Relaxed crystal structures

Na2NiF6 (Fm-3m), relaxed in r2SCAN+U:
{"group": "Fm-3m", "cell": {"a": 7.492}, "sites": [["Na", "8c", 0.25, 0.25, 0.25], ["Ni", "4a", 0, 0, 0], ["F", "24e", 0.2358, 0, 0]]}

RbNaNiF6 (F-43m), relaxed in r2SCAN+U:
{"group": "F-43m", "cell": {"a": 8.058}, "sites": [["Rb", "4c", 0.25, 0.25, 0.25], ["Na", "4d", 0.75, 0.75, 0.75], ["Ni", "4a", 0, 0, 0], ["F", "24f", 0.2205, 0, 0]]}

KAgNiF6 (F-43m), relaxed in r2SCAN+U:
{"group": "F-43m", "cell": {"a": 7.822}, "sites": [["K", "4c", 0.25, 0.25, 0.25], ["Ag", "4d", 0.75, 0.75, 0.75], ["Ni", "4a", 0, 0, 0], ["F", "24f", 0.227, 0, 0]]}

RbLiNiF6 (F-43m), relaxed in r2SCAN+U:
{"group": "F-43m", "cell": {"a": 7.903}, "sites": [["Rb", "4c", 0.25, 0.25, 0.25], ["Li", "4b", 0.5, 0.5, 0.5], ["Ni", "4a", 0, 0, 0], ["F", "24f", 0.2262, 0, 0]]}

NiGe3F6 (P3m1), relaxed in r2SCAN+U:
{"group": "P3m1", "cell": {"a": 7.282, "c": 4.578}, "sites": [["Ni", "1a", 0, 0, 0], ["Ge", "3d", 0.1647, -0.1647, -0.1429], ["F", "3d", 0.4557, -0.4557, -0.068], ["F", "3d", 0.1935, -0.1935, 0.4827]]}

KNaNiF6 (F-43m), relaxed in r2SCAN+U:
{"group": "F-43m", "cell": {"a": 7.799}, "sites": [["K", "4c", 0.25, 0.25, 0.25], ["Na", "4d", 0.75, 0.75, 0.75], ["Ni", "4a", 0, 0, 0], ["F", "24f", 0.2275, 0, 0]]}

HgNiF6 (R-3m), relaxed in r2SCAN+U:
{"group": "R-3m", "cell": {"a": 7.139, "c": 6.275}, "sites": [["Ni", "3a", 0, 0, 0], ["Hg", "3b", 0, 0, 0.5], ["F", "18h", 0.1133, -0.1133, 0.1725]]}

HgNiF6 (R-3m), relaxed in r2SCAN:
{"group": "R-3m", "cell": {"a": 7.135, "c": 6.28}, "sites": [["Ni", "3a", 0, 0, 0], ["Hg", "3b", 0, 0, 0.5], ["F", "18h", 0.1133, -0.1133, 0.1724]]}
